Relaxed structures: I4/mmm VNi3(112) on Fm-3m NiSi2(111)

4 cells of VNi3(112) on 7 of NiSi2(111), with [20-1] along [2-31]; the film is strained by +2.0% and +0.7% in the plane and −0.7% along its normal. The learned potential PET-MAD placed the film on the substrate, for up to three pairs of terminations. DFT then relaxed up to 6 Å on each side of the interface, with the rest of the substrate held and the rest of the film rigid, and the same atoms of each slab alone.

The strained slab of I4/mmm VNi3(112) alone (72 Ni and 24 V atoms), relaxed in r2SCAN+rVV10:
96
Lattice="-1.9002 9.8737 0 -7.6007 -6.5824 0 0 0 23.04" pbc="T T F"
Ni -6.995 -5.283 6.536
Ni -5.155 -3.691 6.536
Ni -7.522 -2.813 6.492
Ni -3.195 -1.992 6.536
Ni -8.006 -0.399 6.536
Ni -1.355 -0.4 6.536
Ni -3.722 0.478 6.492
Ni -6.045 1.299 6.536
Ni -4.205 2.892 6.536
Ni -6.572 3.769 6.492
Ni -2.245 4.59 6.536
Ni -2.772 7.06 6.492
V -5.616 -1.176 6.622
V -8.466 2.116 6.622
V -1.816 2.115 6.622
V -4.666 5.407 6.622
V -8.432 -1.762 8.444
V -4.632 1.529 8.444
V -7.482 4.82 8.444
V -3.682 8.111 8.444
Ni -7.98 -4.206 8.524
Ni -6.078 -2.561 8.527
Ni -4.18 -0.915 8.524
Ni -6.554 -0.09 8.493
Ni -8.928 0.731 8.527
Ni -2.277 0.731 8.527
Ni -7.03 2.376 8.524
Ni -9.404 3.201 8.493
Ni -2.753 3.201 8.493
Ni -5.128 4.022 8.527
Ni -3.23 5.667 8.524
Ni -5.604 6.492 8.493
Ni -6.53 -3.963 10.524
V -4.638 -2.308 10.541
Ni -7.014 -1.487 10.51
Ni -2.729 -0.672 10.524
Ni -5.108 0.163 10.512
V -7.488 0.983 10.541
V -0.838 0.983 10.541
Ni -3.214 1.804 10.51
Ni -5.579 2.62 10.524
Ni -7.958 3.455 10.512
Ni -1.308 3.455 10.512
V -3.688 4.275 10.541
Ni -6.064 5.096 10.51
Ni -1.779 5.911 10.524
Ni -4.158 6.746 10.512
Ni -2.264 8.387 10.51
Ni -6.982 -5.361 12.523
Ni -5.079 -3.712 12.522
V -7.456 -2.892 12.497
Ni -3.182 -2.07 12.523
Ni -5.561 -1.24 12.515
Ni -7.929 -0.421 12.522
Ni -1.279 -0.421 12.522
V -3.656 0.399 12.497
Ni -6.032 1.222 12.523
Ni -8.411 2.051 12.515
Ni -1.76 2.051 12.515
Ni -4.129 2.87 12.522
V -6.506 3.69 12.497
Ni -2.232 4.513 12.523
Ni -4.61 5.342 12.515
V -2.706 6.981 12.497
Ni -7.904 -4.281 14.502
Ni -6.017 -2.647 14.502
Ni -8.383 -1.821 14.533
Ni -4.103 -0.99 14.502
Ni -8.868 0.644 14.502
Ni -2.217 0.644 14.502
Ni -4.583 1.47 14.533
Ni -6.953 2.302 14.502
Ni -5.067 3.935 14.502
Ni -7.433 4.761 14.533
Ni -3.153 5.593 14.502
Ni -3.633 8.052 14.533
V -6.497 -0.163 14.569
V -9.347 3.129 14.569
V -2.696 3.129 14.569
V -5.547 6.42 14.569
V -6.464 -4.038 16.416
V -2.663 -0.747 16.416
V -5.513 2.544 16.416
V -1.713 5.835 16.416
Ni -4.574 -2.38 16.512
Ni -6.942 -1.539 16.492
Ni -5.07 0.082 16.492
Ni -7.425 0.911 16.512
Ni -0.774 0.911 16.512
Ni -3.141 1.753 16.492
Ni -7.92 3.373 16.492
Ni -1.269 3.373 16.492
Ni -3.624 4.202 16.512
Ni -5.992 5.044 16.492
Ni -4.12 6.665 16.492
Ni -2.191 8.335 16.492
